Relaxed structures from a DFT study of (N,N'-diisopropylacetamidinato)copper dimer adsorbed on bare Cu(111)

They can include metastable forms and reference structures, such as a clean host or a free molecule. Learned potentials proposed many of the starting structures, and made any amorphous part.

The free adsorbate (C16Cu2H34N4), relaxed in r2SCAN+rVV10:
56
C16Cu2H34N4
Cu -0.516 0.241 1.051
C 3.726 0.799 -1.824
C 3.364 -0.444 -1.015
C 3.115 -1.635 -1.934
N 2.173 -0.205 -0.198
C 2.274 0.135 1.087
C 3.636 0.372 1.701
N 1.176 0.268 1.831
C 1.263 0.562 3.263
C 1.08 2.056 3.521
C 0.21 -0.25 4.009
H 4.599 0.624 -2.456
H 3.933 1.649 -1.171
H 2.883 1.074 -2.464
H 4.212 -0.714 -0.379
H 2.855 -2.522 -1.356
H 2.284 -1.423 -2.614
H 4.001 -1.851 -2.536
H 4.041 -0.547 2.133
H 4.345 0.731 0.961
H 3.585 1.115 2.492
H 2.235 0.25 3.656
H 1.848 2.641 3.012
H 1.118 2.283 4.589
H 0.11 2.377 3.132
H -0.794 0.028 3.673
H 0.272 -0.068 5.084
H 0.341 -1.317 3.823
Cu 0.516 -0.238 -1.05
C -3.707 -0.838 1.827
C -3.367 0.415 1.022
C -3.135 1.606 1.944
N -2.175 0.197 0.201
C -2.274 -0.135 -1.086
C -3.636 -0.373 -1.701
N -1.176 -0.256 -1.832
C -1.261 -0.531 -3.267
C -1.086 -2.023 -3.545
C -0.202 0.284 -4.001
H -4.581 -0.678 2.462
H -3.902 -1.688 1.171
H -2.858 -1.101 2.465
H -4.221 0.671 0.388
H -2.892 2.5 1.367
H -2.298 1.407 2.62
H -4.022 1.805 2.549
H -4.06 0.553 -2.097
H -4.333 -0.769 -0.968
H -3.58 -1.088 -2.517
H -2.23 -0.208 -3.658
H -1.858 -2.611 -3.045
H -1.122 -2.236 -4.616
H -0.118 -2.354 -3.158
H 0.799 -0.004 -3.667
H -0.263 0.116 -5.078
H -0.327 1.349 -3.801

A slab (C16Cu110H34N4), relaxed in r2SCAN+rVV10 with the first 54 atoms held:
164
Lattice="13.0813 0 0 -6.5407 11.3288 0 0 0 30" pbc="T T F"
Cu 2.907 0 5
Cu 7.267 0 5
Cu 11.628 0 5
Cu 0.727 1.259 5
Cu 5.087 1.259 5
Cu 9.448 1.259 5
Cu -1.454 2.518 5
Cu 2.907 2.518 5
Cu 7.267 2.518 5
Cu 0.727 3.776 5
Cu 5.087 3.776 5
Cu 9.448 3.776 5
Cu -1.454 5.035 5
Cu 2.907 5.035 5
Cu 7.267 5.035 5
Cu -3.634 6.294 5
Cu 0.727 6.294 5
Cu 5.087 6.294 5
Cu -1.454 7.553 5
Cu 2.907 7.553 5
Cu 7.267 7.553 5
Cu -3.634 8.811 5
Cu 0.727 8.811 5
Cu 5.087 8.811 5
Cu -5.814 10.07 5
Cu -1.454 10.07 5
Cu 2.907 10.07 5
Cu 1.454 0 7.056
Cu 5.814 0 7.056
Cu 10.174 0 7.056
Cu -0.727 1.259 7.056
Cu 3.634 1.259 7.056
Cu 7.994 1.259 7.056
Cu 1.454 2.518 7.056
Cu 5.814 2.518 7.056
Cu 10.174 2.518 7.056
Cu -0.727 3.776 7.056
Cu 3.634 3.776 7.056
Cu 7.994 3.776 7.056
Cu -2.907 5.035 7.056
Cu 1.454 5.035 7.056
Cu 5.814 5.035 7.056
Cu -0.727 6.294 7.056
Cu 3.634 6.294 7.056
Cu 7.994 6.294 7.056
Cu -2.907 7.553 7.056
Cu 1.454 7.553 7.056
Cu 5.814 7.553 7.056
Cu -5.087 8.811 7.056
Cu -0.727 8.811 7.056
Cu 3.634 8.811 7.056
Cu -2.907 10.07 7.056
Cu 1.454 10.07 7.056
Cu 5.814 10.07 7.056
Cu 6.531 1.246 9.085
Cu 10.897 1.242 9.083
Cu 2.171 1.256 9.089
Cu -0.006 2.509 9.087
Cu 4.352 2.513 9.086
Cu 8.713 2.502 9.089
Cu 2.173 3.768 9.093
Cu 6.545 3.787 9.141
Cu 10.892 3.77 9.089
Cu -0.019 5.022 9.109
Cu 4.351 5.026 9.088
Cu 8.697 5.021 9.12
Cu -2.178 6.292 9.139
Cu 2.169 6.285 9.092
Cu -0.039 7.539 9.143
Cu 4.354 7.538 9.09
Cu 8.709 7.536 9.09
Cu -2.18 8.777 9.128
Cu 2.172 8.793 9.092
Cu 6.536 8.789 9.104
Cu -4.366 10.056 9.085
Cu -0.007 10.05 9.085
Cu 4.352 10.054 9.093
Cu -2.189 11.313 9.082
Cu 2.176 11.306 9.084
Cu 6.533 11.319 9.089
Cu 6.554 6.266 9.16
Cu 2.891 0.002 11.102
Cu 0.717 1.25 11.131
Cu 9.447 1.217 11.102
Cu 5.066 1.255 11.102
Cu 2.893 2.507 11.143
Cu 7.259 2.475 11.104
Cu 11.627 2.476 11.104
Cu 9.447 3.738 11.11
Cu 0.72 3.754 11.131
Cu 5.059 3.766 11.122
Cu 2.891 5.017 11.136
Cu 0.718 6.269 11.116
Cu 5.067 6.276 11.115
Cu 9.43 6.279 11.107
Cu 2.897 7.534 11.137
Cu -3.657 8.812 11.111
Cu 0.73 8.792 11.126
Cu 5.073 8.79 11.13
Cu 2.901 10.042 11.144
Cu -1.457 10.076 11.099
Cu 7.248 10.075 11.11
Cu 0.73 11.3 11.103
Cu 5.077 11.299 11.131
Cu -1.476 4.989 11.17
Cu 7.275 7.564 11.178
Cu 7.277 4.992 11.396
Cu -1.484 7.559 11.396
H 6.774 2.354 13.122
H -1.008 10.2 13.125
H 10.658 2.573 13.284
Cu 9.421 5.045 13.32
Cu -3.659 7.506 13.318
H -4.891 9.976 13.289
H 4.937 5.596 13.628
H 0.829 6.954 13.627
H 8.428 2.577 13.73
N 7.503 5.118 13.683
N -1.737 7.433 13.675
H -2.664 9.974 13.726
C 7.375 2.63 14.002
H -0.257 3.697 13.955
N -1.839 5.109 13.989
C -1.147 6.235 13.994
C 6.911 6.315 14.001
N 7.603 7.442 13.996
H 6.023 8.856 13.953
C -1.611 9.919 14.002
H 0.787 5.277 14.157
H 4.977 7.272 14.161
C 11.007 2.667 14.32
C 0.332 6.253 14.304
C 5.432 6.296 14.308
C -5.24 9.883 14.324
C -1.187 3.881 14.511
H 5.883 4.022 14.513
C 6.977 3.996 14.517
H -0.12 8.527 14.51
C -1.213 8.553 14.513
C 6.95 8.672 14.513
H 11.564 1.757 14.554
H -5.793 10.795 14.559
H 7.177 1.867 14.759
H -1.417 10.68 14.762
H 10.137 2.712 14.979
H -4.371 9.834 14.984
H 5.22 5.968 15.328
H 0.541 6.579 15.326
C -1.708 8.361 15.949
C -0.898 4.012 16.007
H 8.561 4.116 15.986
C 7.47 4.183 15.954
H -2.799 8.432 15.981
C 6.653 8.543 16.008
H -0.186 4.799 16.244
H 5.942 7.755 16.243
H -1.434 7.379 16.342
H -0.497 3.071 16.388
H 7.192 5.162 16.351
H 6.246 9.485 16.384
H -1.83 4.224 16.538
H 7.582 8.337 16.545
H 7.056 3.414 16.61
H -1.29 9.125 16.608

A slab (C16Cu110H34N4), relaxed in r2SCAN+rVV10 with the first 54 atoms held:
164
Lattice="13.0813 0 0 -6.5407 11.3288 0 0 0 30" pbc="T T F"
Cu 2.907 0 5
Cu 7.267 0 5
Cu 11.628 0 5
Cu 0.727 1.259 5
Cu 5.087 1.259 5
Cu 9.448 1.259 5
Cu -1.454 2.518 5
Cu 2.907 2.518 5
Cu 7.267 2.518 5
Cu 0.727 3.776 5
Cu 5.087 3.776 5
Cu 9.448 3.776 5
Cu -1.454 5.035 5
Cu 2.907 5.035 5
Cu 7.267 5.035 5
Cu -3.634 6.294 5
Cu 0.727 6.294 5
Cu 5.087 6.294 5
Cu -1.454 7.553 5
Cu 2.907 7.553 5
Cu 7.267 7.553 5
Cu -3.634 8.811 5
Cu 0.727 8.811 5
Cu 5.087 8.811 5
Cu -5.814 10.07 5
Cu -1.454 10.07 5
Cu 2.907 10.07 5
Cu 1.454 0 7.056
Cu 5.814 0 7.056
Cu 10.174 0 7.056
Cu -0.727 1.259 7.056
Cu 3.634 1.259 7.056
Cu 7.994 1.259 7.056
Cu 1.454 2.518 7.056
Cu 5.814 2.518 7.056
Cu 10.174 2.518 7.056
Cu -0.727 3.776 7.056
Cu 3.634 3.776 7.056
Cu 7.994 3.776 7.056
Cu -2.907 5.035 7.056
Cu 1.454 5.035 7.056
Cu 5.814 5.035 7.056
Cu -0.727 6.294 7.056
Cu 3.634 6.294 7.056
Cu 7.994 6.294 7.056
Cu -2.907 7.553 7.056
Cu 1.454 7.553 7.056
Cu 5.814 7.553 7.056
Cu -5.087 8.811 7.056
Cu -0.727 8.811 7.056
Cu 3.634 8.811 7.056
Cu -2.907 10.07 7.056
Cu 1.454 10.07 7.056
Cu 5.814 10.07 7.056
Cu 2.174 1.244 9.087
Cu 10.893 1.246 9.088
Cu 6.533 1.256 9.087
Cu -0.006 2.503 9.087
Cu 4.354 2.509 9.087
Cu 8.711 2.51 9.089
Cu 2.172 3.768 9.09
Cu 6.535 3.769 9.093
Cu 10.899 3.777 9.114
Cu -0.01 5.023 9.095
Cu 4.342 5.025 9.108
Cu 8.711 5.024 9.09
Cu -2.173 6.281 9.143
Cu 2.182 6.297 9.144
Cu 6.528 6.284 9.095
Cu -0.015 7.536 9.102
Cu 8.711 7.539 9.089
Cu -2.182 8.784 9.116
Cu 2.18 8.775 9.135
Cu 6.53 8.793 9.094
Cu -4.37 10.052 9.091
Cu -0.004 10.055 9.089
Cu 4.355 10.051 9.089
Cu -2.188 11.317 9.09
Cu 2.174 11.315 9.085
Cu 6.536 11.307 9.086
Cu 4.32 7.54 9.15
Cu 7.255 0.003 11.099
Cu 0.719 1.223 11.107
Cu 5.081 1.25 11.122
Cu 9.436 1.261 11.116
Cu 2.904 2.48 11.105
Cu 7.258 2.508 11.142
Cu 11.618 2.482 11.112
Cu 0.717 3.742 11.121
Cu 5.084 3.757 11.128
Cu 9.432 3.764 11.128
Cu 7.255 5.017 11.139
Cu 0.702 6.265 11.117
Cu 5.079 6.269 11.127
Cu 9.431 6.275 11.111
Cu 7.253 7.532 11.137
Cu -3.653 8.789 11.127
Cu 0.699 8.806 11.116
Cu 5.088 8.793 11.133
Cu 7.258 10.044 11.144
Cu -1.473 10.073 11.111
Cu 2.906 10.075 11.098
Cu -3.649 11.298 11.125
Cu 5.089 11.309 11.114
Cu -1.436 4.998 11.227
Cu 2.888 4.987 11.158
Cu -1.45 7.555 11.24
Cu 2.875 7.549 11.426
H 3.325 10.197 13.113
H -0.857 10.049 13.211
H 3.141 2.508 13.316
H -0.823 2.635 13.278
Cu 0.456 5.029 13.286
Cu 0.58 7.497 13.336
H -3.805 7.182 13.566
N 2.528 7.426 13.598
H 1.635 9.963 13.619
H 1.441 2.562 13.802
H 10.086 3.829 13.814
H 5.049 6.933 13.881
N -1.346 5.15 14.039
N 2.278 5.132 14.04
C 3.035 6.203 14.008
N -1.221 7.476 14.002
C 2.673 9.907 13.951
H 4.933 5.196 14.056
H 9.15 5.506 14.074
C -1.937 6.339 14.14
C 2.465 2.645 14.17
H -2.843 8.828 14.214
C -1.263 2.696 14.281
C -3.437 6.449 14.292
C -1.042 9.94 14.288
H 11.199 1.807 14.416
C 4.498 6.139 14.387
C -2.104 3.948 14.451
C 3.039 8.533 14.469
H 4.132 8.492 14.507
C -1.828 8.685 14.605
H -1.596 10.824 14.612
H 2.824 10.661 14.728
C 2.723 3.976 14.846
H -0.076 9.939 14.797
H 2.648 1.82 14.864
H -0.45 2.665 15.01
H 3.794 4.039 15.042
H -3.76 6.787 15.276
H 4.663 6.235 15.464
C 10.558 4.022 15.921
H 1.405 8.425 15.885
C 2.496 8.352 15.889
H 0.919 4.082 16.042
H 9.875 4.841 16.136
C -1.879 8.549 16.132
H 10.067 3.091 16.211
C 2.001 4.074 16.192
H 2.756 7.375 16.301
H -1.635 4.148 16.546
H -2.405 7.655 16.465
H -0.86 8.495 16.525
H 2.894 9.121 16.554
H -2.369 9.42 16.574
H 2.269 4.997 16.709
H 2.263 3.227 16.83

A slab (C16Cu110H34N4), relaxed in r2SCAN+rVV10 with the first 54 atoms held:
164
Lattice="13.0813 0 0 -6.5407 11.3288 0 0 0 30" pbc="T T F"
Cu 2.907 0 5
Cu 7.267 0 5
Cu 11.628 0 5
Cu 0.727 1.259 5
Cu 5.087 1.259 5
Cu 9.448 1.259 5
Cu -1.454 2.518 5
Cu 2.907 2.518 5
Cu 7.267 2.518 5
Cu 0.727 3.776 5
Cu 5.087 3.776 5
Cu 9.448 3.776 5
Cu -1.454 5.035 5
Cu 2.907 5.035 5
Cu 7.267 5.035 5
Cu -3.634 6.294 5
Cu 0.727 6.294 5
Cu 5.087 6.294 5
Cu -1.454 7.553 5
Cu 2.907 7.553 5
Cu 7.267 7.553 5
Cu -3.634 8.811 5
Cu 0.727 8.811 5
Cu 5.087 8.811 5
Cu -5.814 10.07 5
Cu -1.454 10.07 5
Cu 2.907 10.07 5
Cu 1.454 0 7.056
Cu 5.814 0 7.056
Cu 10.174 0 7.056
Cu -0.727 1.259 7.056
Cu 3.634 1.259 7.056
Cu 7.994 1.259 7.056
Cu 1.454 2.518 7.056
Cu 5.814 2.518 7.056
Cu 10.174 2.518 7.056
Cu -0.727 3.776 7.056
Cu 3.634 3.776 7.056
Cu 7.994 3.776 7.056
Cu -2.907 5.035 7.056
Cu 1.454 5.035 7.056
Cu 5.814 5.035 7.056
Cu -0.727 6.294 7.056
Cu 3.634 6.294 7.056
Cu 7.994 6.294 7.056
Cu -2.907 7.553 7.056
Cu 1.454 7.553 7.056
Cu 5.814 7.553 7.056
Cu -5.087 8.811 7.056
Cu -0.727 8.811 7.056
Cu 3.634 8.811 7.056
Cu -2.907 10.07 7.056
Cu 1.454 10.07 7.056
Cu 5.814 10.07 7.056
Cu 6.531 1.242 9.088
Cu 10.891 1.242 9.091
Cu 2.18 1.259 9.107
Cu -0.004 2.506 9.093
Cu 4.352 2.517 9.129
Cu 8.714 2.503 9.09
Cu 2.185 3.77 9.122
Cu 6.522 3.76 9.104
Cu 10.892 3.763 9.085
Cu -0.005 5.021 9.092
Cu 4.354 5.022 9.147
Cu 8.702 5.022 9.098
Cu -2.187 6.285 9.086
Cu 2.183 6.272 9.113
Cu 6.523 6.282 9.109
Cu -0.003 7.54 9.096
Cu 4.355 7.529 9.123
Cu 8.713 7.542 9.092
Cu -2.187 8.802 9.09
Cu 2.175 8.792 9.102
Cu 6.531 8.801 9.094
Cu -4.37 10.061 9.092
Cu -0.008 10.059 9.094
Cu 4.348 10.058 9.09
Cu -2.191 11.313 9.089
Cu 2.17 11.315 9.096
Cu 6.53 11.316 9.088
Cu 0.711 1.226 11.114
Cu 5.082 1.224 11.11
Cu 9.437 1.233 11.139
Cu 7.264 2.478 11.103
Cu 11.601 2.495 11.111
Cu 0.71 3.765 11.12
Cu 9.436 3.754 11.12
Cu -1.48 5.015 11.112
Cu 7.246 5.015 11.137
Cu 0.709 6.272 11.117
Cu 9.443 6.273 11.115
Cu -1.473 7.54 11.121
Cu 2.879 7.54 11.149
Cu 7.264 7.548 11.11
Cu -3.636 8.804 11.125
Cu 0.707 8.803 11.132
Cu 5.075 8.812 11.12
Cu -1.464 10.05 11.138
Cu 2.891 10.056 11.133
Cu 7.257 10.063 11.134
Cu -3.645 11.308 11.13
Cu 0.716 11.305 11.144
Cu 5.073 11.311 11.134
Cu 2.884 2.501 11.19
Cu 5.09 3.754 11.216
Cu 2.901 5.021 11.223
Cu 5.084 6.29 11.219
H 0.229 2.72 13.106
H 7.508 7.824 13.195
H 7.603 3.946 13.276
H 0.207 6.069 13.28
Cu 5.084 5.044 13.455
H 3.372 0.538 13.678
Cu 2.652 4.959 13.784
H 7.547 6.163 13.813
H 1.208 8.384 13.803
H 4.523 9.457 13.806
H 6.612 1.699 13.866
N 4.942 6.876 14.044
N 2.809 3.091 14.056
N 5.137 3.214 14.075
N 2.615 6.826 14.11
C 7.416 7.206 14.101
H 5.045 0.598 14.201
C 4.014 2.503 14.189
C 0.339 2.9 14.184
C 0.166 6.586 14.248
C 3.766 7.5 14.207
H 2.809 9.44 14.182
C 7.572 3.544 14.296
H -0.767 7.153 14.27
C 4.057 1.006 14.393
H 1.712 1.32 14.45
H 0.227 3.97 14.358
C 3.766 8.994 14.444
C 6.412 2.586 14.487
H 8.519 3.024 14.462
C 1.349 7.51 14.458
H -0.486 2.383 14.68
C 1.67 2.388 14.686
C 6.085 7.459 14.776
H 8.245 7.49 14.755
H 5.974 8.543 14.839
H 7.509 4.377 14.998
H 0.126 5.83 15.037
H 3.741 0.703 15.392
H 3.994 9.256 15.479
C 1.315 7.946 15.927
C 6.391 2.196 15.968
H 5.641 1.446 16.209
C 1.744 2.573 16.205
H 6.174 5.814 16.184
C 6.071 6.902 16.203
H 0.327 8.344 16.166
H 2.05 8.707 16.175
H 7.367 1.801 16.259
H 1.641 3.635 16.447
H 2.699 2.234 16.611
H 6.188 3.085 16.571
H 1.495 7.076 16.563
H 0.941 2.026 16.703
H 5.124 7.134 16.697
H 6.887 7.321 16.796

The free adsorbate (C16Cu2H34N4), relaxed in r2SCAN+rVV10:
56
C16Cu2H34N4
Cu -0.013 1.187 -0.063
C 1.683 -3.279 -1.408
C 2.572 -2.377 -0.562
C 2.977 -3.085 0.73
N 1.865 -1.127 -0.28
C 2.518 0.011 -0.039
C 4.027 0.048 0.025
N 1.835 1.137 0.169
C 2.523 2.392 0.473
C 2.705 3.226 -0.794
C 1.725 3.166 1.517
H 2.211 -4.198 -1.673
H 1.374 -2.772 -2.323
H 0.78 -3.553 -0.853
H 3.471 -2.179 -1.157
H 3.641 -2.464 1.333
H 2.083 -3.292 1.325
H 3.481 -4.032 0.522
H 4.35 0.225 1.054
H 4.481 -0.88 -0.302
H 4.427 0.858 -0.584
H 3.509 2.194 0.903
H 3.287 2.686 -1.543
H 3.207 4.172 -0.578
H 1.727 3.444 -1.232
H 0.727 3.399 1.132
H 2.223 4.106 1.768
H 1.602 2.577 2.426
Cu 0.013 -1.186 -0.063
C -2.976 3.083 0.733
C -2.572 2.378 -0.56
C -1.684 3.281 -1.405
N -1.865 1.127 -0.281
C -2.519 -0.012 -0.041
C -4.027 -0.048 0.022
N -1.835 -1.138 0.167
C -2.523 -2.392 0.473
C -1.725 -3.165 1.518
C -2.705 -3.227 -0.793
H -3.479 4.031 0.528
H -3.64 2.461 1.335
H -2.082 3.288 1.329
H -3.472 2.181 -1.154
H -1.376 2.776 -2.322
H -0.78 3.553 -0.85
H -2.211 4.2 -1.668
H -4.482 0.879 -0.307
H -4.351 -0.225 1.051
H -4.426 -0.859 -0.586
H -3.509 -2.193 0.904
H -1.601 -2.574 2.426
H -2.223 -4.103 1.771
H -0.727 -3.399 1.133
H -1.728 -3.447 -1.23
H -3.208 -4.173 -0.575
H -3.288 -2.689 -1.542

A slab (C16Cu110H34N4), relaxed in rev-vdW-DF2 with the first 54 atoms held:
164
Lattice="13.2553 0 0 -6.6277 11.4794 0 0 0 30.399" pbc="T T F"
Cu 2.946 0 5.066
Cu 7.364 0 5.066
Cu 11.783 0 5.066
Cu 0.737 1.276 5.066
Cu 5.155 1.276 5.066
Cu 9.574 1.276 5.066
Cu -1.473 2.551 5.066
Cu 2.946 2.551 5.066
Cu 7.364 2.551 5.066
Cu 0.737 3.826 5.066
Cu 5.155 3.826 5.066
Cu 9.574 3.826 5.066
Cu -1.473 5.102 5.066
Cu 2.946 5.102 5.066
Cu 7.364 5.102 5.066
Cu -3.682 6.378 5.066
Cu 0.737 6.378 5.066
Cu 5.155 6.378 5.066
Cu -1.473 7.654 5.066
Cu 2.946 7.654 5.066
Cu 7.364 7.654 5.066
Cu -3.682 8.928 5.066
Cu 0.737 8.928 5.066
Cu 5.155 8.928 5.066
Cu -5.891 10.204 5.066
Cu -1.473 10.204 5.066
Cu 2.946 10.204 5.066
Cu 1.473 0 7.15
Cu 5.891 0 7.15
Cu 10.309 0 7.15
Cu -0.737 1.276 7.15
Cu 3.682 1.276 7.15
Cu 8.1 1.276 7.15
Cu 1.473 2.551 7.15
Cu 5.891 2.551 7.15
Cu 10.309 2.551 7.15
Cu -0.737 3.826 7.15
Cu 3.682 3.826 7.15
Cu 8.1 3.826 7.15
Cu -2.946 5.102 7.15
Cu 1.473 5.102 7.15
Cu 5.891 5.102 7.15
Cu -0.737 6.378 7.15
Cu 3.682 6.378 7.15
Cu 8.1 6.378 7.15
Cu -2.946 7.654 7.15
Cu 1.473 7.654 7.15
Cu 5.891 7.654 7.15
Cu -5.155 8.928 7.15
Cu -0.737 8.928 7.15
Cu 3.682 8.928 7.15
Cu -2.946 10.204 7.15
Cu 1.473 10.204 7.15
Cu 5.891 10.204 7.15
Cu 2.198 1.267 9.209
Cu 6.617 1.257 9.203
Cu 11.039 1.254 9.201
Cu -0.007 2.538 9.206
Cu 4.407 2.541 9.208
Cu 8.831 2.538 9.213
Cu 2.2 3.814 9.213
Cu 6.624 3.825 9.235
Cu 11.034 3.817 9.213
Cu -0.023 5.085 9.226
Cu 4.405 5.088 9.208
Cu 8.822 5.088 9.236
Cu 2.197 6.364 9.21
Cu 4.409 7.635 9.21
Cu 8.826 7.627 9.222
Cu -2.214 8.888 9.248
Cu 2.199 8.906 9.212
Cu 6.621 8.901 9.222
Cu -4.423 10.18 9.209
Cu -0.008 10.181 9.203
Cu 4.408 10.182 9.214
Cu -2.22 11.461 9.199
Cu 2.203 11.454 9.205
Cu 6.619 11.465 9.207
Cu -2.212 6.374 9.273
Cu 6.632 6.353 9.255
Cu -0.042 7.636 9.258
Cu 7.349 2.509 11.243
Cu 11.776 2.505 11.245
Cu -1.481 10.199 11.236
Cu 9.566 1.234 11.254
Cu 0.723 1.257 11.279
Cu 5.133 1.263 11.257
Cu 2.929 2.531 11.294
Cu 0.726 3.797 11.28
Cu 5.129 3.808 11.275
Cu 9.566 3.794 11.288
Cu -1.496 5.051 11.322
Cu 2.93 5.076 11.288
Cu 0.725 6.346 11.256
Cu 9.552 6.347 11.304
Cu 5.135 6.351 11.267
Cu 2.934 7.626 11.288
Cu 7.36 7.642 11.326
Cu -3.708 8.907 11.281
Cu 0.736 8.903 11.273
Cu 5.138 8.898 11.285
Cu 2.935 10.171 11.294
Cu 7.341 10.195 11.25
Cu 0.734 11.447 11.256
Cu 5.14 11.443 11.28
Cu -3.7 11.469 11.251
Cu 7.363 5.057 11.404
Cu -1.501 7.653 11.546
H 7.041 2.466 13.344
H -1.068 10.312 13.302
H -4.991 10.065 13.444
H 10.966 2.633 13.463
Cu 9.631 5.106 13.616
Cu -3.659 7.584 13.586
H 0.864 7.122 13.812
H 5.155 5.58 13.93
N -1.726 7.535 13.898
H -2.707 10.078 13.974
H 8.672 2.605 14.053
H -0.14 3.817 14.134
N 7.753 5.17 14.1
N -1.764 5.193 14.187
C -1.1 6.345 14.196
N 7.767 7.517 14.229
H 6.133 8.887 14.173
C -1.637 10.036 14.212
C 7.599 2.667 14.279
H 0.868 5.426 14.316
C 7.117 6.348 14.321
H 5.151 7.276 14.428
C 11.32 2.732 14.504
C 0.387 6.395 14.488
C -5.328 9.985 14.493
C 5.628 6.307 14.609
H 11.91 1.831 14.733
C -1.079 3.974 14.699
C -1.207 8.673 14.724
H -0.105 8.667 14.702
C 7.082 8.742 14.724
H -5.919 10.887 14.714
H 6.102 4.045 14.841
C 7.203 4.014 14.859
H 7.343 1.856 14.979
H -1.417 10.813 14.962
H -4.443 9.988 15.147
H 10.446 2.746 15.172
H 0.607 6.707 15.52
H 5.399 5.999 15.64
C -0.78 4.101 16.2
H -2.769 8.539 16.235
C -1.67 8.481 16.177
C 6.805 8.649 16.233
C 7.665 4.128 16.32
H 8.764 4.06 16.377
H -0.081 4.909 16.44
H 6.12 7.838 16.503
H -0.349 3.16 16.573
H -1.371 7.499 16.573
H 6.366 9.593 16.589
H -1.72 4.287 16.745
H 7.37 5.093 16.759
H 7.754 8.488 16.769
H -1.244 9.262 16.826
H 7.234 3.32 16.932

A slab (C16Cu110H34N4), relaxed in vdW-DF2 with the first 54 atoms held:
164
Lattice="13.7917 0 0 -6.8958 11.9439 0 0 0 31.629" pbc="T T F"
Cu 3.065 0 5.271
Cu 7.662 0 5.271
Cu 12.259 0 5.271
Cu 0.766 1.327 5.271
Cu 5.363 1.327 5.271
Cu 9.961 1.327 5.271
Cu -1.533 2.655 5.271
Cu 3.065 2.655 5.271
Cu 7.662 2.655 5.271
Cu 0.767 3.981 5.271
Cu 5.363 3.981 5.271
Cu 9.961 3.981 5.271
Cu -1.533 5.308 5.271
Cu 3.065 5.308 5.271
Cu 7.662 5.308 5.271
Cu -3.831 6.636 5.271
Cu 0.766 6.636 5.271
Cu 5.363 6.636 5.271
Cu -1.533 7.963 5.271
Cu 3.065 7.963 5.271
Cu 7.662 7.963 5.271
Cu -3.831 9.289 5.271
Cu 0.767 9.289 5.271
Cu 5.363 9.289 5.271
Cu -6.13 10.617 5.271
Cu -1.533 10.617 5.271
Cu 3.065 10.617 5.271
Cu 1.533 0 7.439
Cu 6.13 0 7.439
Cu 10.726 0 7.439
Cu -0.766 1.327 7.439
Cu 3.831 1.327 7.439
Cu 8.428 1.327 7.439
Cu 1.533 2.655 7.439
Cu 6.13 2.655 7.439
Cu 10.726 2.655 7.439
Cu -0.766 3.981 7.439
Cu 3.831 3.981 7.439
Cu 8.428 3.981 7.439
Cu -3.065 5.308 7.439
Cu 1.533 5.308 7.439
Cu 6.13 5.308 7.439
Cu -0.767 6.636 7.439
Cu 3.831 6.636 7.439
Cu 8.428 6.636 7.439
Cu -3.065 7.963 7.439
Cu 1.533 7.963 7.439
Cu 6.13 7.963 7.439
Cu -5.363 9.289 7.439
Cu -0.767 9.289 7.439
Cu 3.831 9.289 7.439
Cu -3.065 10.617 7.439
Cu 1.533 10.617 7.439
Cu 6.13 10.617 7.439
Cu 2.283 1.303 9.585
Cu 6.88 1.296 9.586
Cu 11.476 1.299 9.585
Cu -0.014 2.63 9.586
Cu 4.58 2.626 9.589
Cu 9.177 2.624 9.584
Cu 2.284 3.954 9.591
Cu 6.879 3.956 9.589
Cu 11.478 3.954 9.581
Cu -0.014 5.281 9.585
Cu 4.579 5.279 9.587
Cu 9.178 5.287 9.593
Cu -2.322 6.61 9.592
Cu 2.285 6.608 9.59
Cu 6.88 6.611 9.591
Cu -0.017 7.934 9.588
Cu 4.579 7.935 9.586
Cu 9.178 7.933 9.605
Cu -2.319 9.261 9.591
Cu 2.284 9.262 9.59
Cu 6.878 9.259 9.589
Cu -4.611 10.584 9.588
Cu -0.013 10.588 9.585
Cu 4.579 10.589 9.588
Cu -2.312 11.917 9.583
Cu 2.282 11.913 9.591
Cu 6.879 11.918 9.585
Cu 0.742 1.292 11.743
Cu 5.343 1.289 11.748
Cu 9.936 1.282 11.749
Cu 7.635 2.609 11.734
Cu 12.237 2.609 11.736
Cu 9.939 3.938 11.723
Cu -1.553 5.271 11.728
Cu 7.636 5.272 11.746
Cu 0.744 6.591 11.746
Cu 5.335 6.593 11.736
Cu -1.559 7.921 11.742
Cu 0.743 9.248 11.747
Cu 5.333 9.249 11.746
Cu -1.551 10.574 11.732
Cu 7.638 10.577 11.725
Cu -3.853 11.906 11.726
Cu 5.335 11.904 11.745
Cu 3.041 2.614 11.756
Cu 0.743 3.943 11.755
Cu 5.337 3.941 11.752
Cu 3.04 5.266 11.758
Cu 9.935 6.589 11.791
Cu 3.038 7.921 11.756
Cu 7.636 7.926 11.766
Cu -3.856 9.242 11.775
Cu 3.04 10.573 11.761
Cu 0.742 11.9 11.757
H 8.393 3.707 14.313
H -5.974 10.806 14.344
H -3.06 11.211 14.32
H 11.324 4.109 14.408
H 5.318 6.166 14.583
H 0.054 8.777 14.625
H -0.411 5.481 14.908
H 5.772 9.43 14.862
H 0.412 7.151 15.159
H 4.944 7.768 15.178
H 6.552 11.67 15.223
H -1.198 3.251 15.286
H -0.924 10.334 15.335
C 7.283 10.859 15.296
H 4.64 0.376 15.438
C 8.135 3.56 15.364
C -1.928 4.062 15.356
H 6.281 4.594 15.361
C 5.502 6.866 15.4
C -0.135 8.051 15.417
C -2.782 11.363 15.365
H 7.611 2.604 15.452
C 7.01 7.115 15.53
C -1.645 7.808 15.545
N 7.503 8.374 15.526
Cu -4.383 8.691 15.547
N 7.831 6.042 15.599
Cu 9.748 6.236 15.561
N -2.139 6.55 15.557
N -2.465 8.882 15.602
C 6.562 9.541 15.614
C -1.202 5.382 15.66
H 9.06 3.49 15.939
C 7.237 4.694 15.88
C -1.872 10.233 15.87
H -3.694 11.435 15.96
H -5.794 11.116 16.081
H 11.156 3.812 16.151
H 5.086 6.428 16.31
H 0.289 8.451 16.34
C 5.921 9.64 17.02
H 0.108 4.437 17.126
C -0.562 5.299 17.067
H 5.245 10.498 17.067
H 0.012 6.192 17.316
H 5.354 8.747 17.281
C 6.994 4.523 17.4
C -1.604 10.411 17.386
H 6.541 3.549 17.608
H -1.146 11.385 17.581
H -1.345 5.18 17.821
H 6.334 5.298 17.795
H -0.94 9.638 17.776
H 6.703 9.775 17.772
H 7.944 4.585 17.938
H -2.546 10.354 17.939
